Relaxed structures: Fm-3m PbTe(100) on P6222 CrSi2(10-10)

4 cells of PbTe(100) on 3 of CrSi2(10-10), with [001] along [0001]; the film is strained by +0.5% and −3.0% in the plane and +0.3% along its normal. The learned potential PET-MAD placed the film on the substrate, for up to three pairs of terminations. DFT then relaxed up to 6 Å on each side of the interface, with the rest of the substrate held and the rest of the film rigid, and the same atoms of each slab alone.

The strained slab of Fm-3m PbTe(100) alone (28 Pb and 28 Te atoms), relaxed in r2SCAN+rVV10:
56
Lattice="0 6.3101 0 -13.0823 0 0 0 0 33.6" pbc="T T F"
Te -6.746 2.623 7.011
Te -0.211 2.618 7.011
Te -10.02 5.778 7.008
Te -3.477 5.776 7.015
Pb -10.019 2.626 7.18
Pb -3.475 2.624 7.186
Pb -6.74 5.781 7.181
Pb -0.2 5.779 7.182
Pb -6.738 2.617 10.153
Pb -0.197 2.617 10.15
Pb -10.007 5.765 10.151
Pb -3.465 5.769 10.152
Te -10.009 2.607 10.263
Te -3.469 2.611 10.26
Te -6.735 5.769 10.263
Te -0.2 5.77 10.262
Pb -10.016 2.62 13.538
Te -6.746 2.62 13.538
Pb -3.475 2.62 13.538
Te -0.205 2.62 13.538
Te -10.016 5.775 13.538
Pb -6.746 5.775 13.538
Te -3.475 5.775 13.538
Pb -0.205 5.775 13.538
Te -10.016 2.62 16.801
Pb -6.746 2.62 16.801
Te -3.475 2.62 16.801
Pb -0.205 2.62 16.801
Pb -10.016 5.775 16.801
Te -6.746 5.775 16.801
Pb -3.475 5.775 16.801
Te -0.205 5.775 16.801
Pb -10.016 2.62 20.065
Te -6.746 2.62 20.065
Pb -3.475 2.62 20.065
Te -0.205 2.62 20.065
Te -10.016 5.775 20.065
Pb -6.746 5.775 20.065
Te -3.475 5.775 20.065
Pb -0.205 5.775 20.065
Te -10.01 2.612 23.342
Te -3.469 2.612 23.342
Te -6.74 5.767 23.342
Te -0.199 5.767 23.342
Pb -6.737 2.615 23.457
Pb -0.195 2.615 23.457
Pb -10.007 5.77 23.457
Pb -3.466 5.77 23.457
Pb -10.016 2.624 26.421
Pb -3.475 2.624 26.421
Pb -6.746 5.779 26.421
Pb -0.204 5.779 26.421
Te -6.744 2.619 26.592
Te -0.203 2.619 26.592
Te -10.015 5.774 26.592
Te -3.474 5.774 26.592
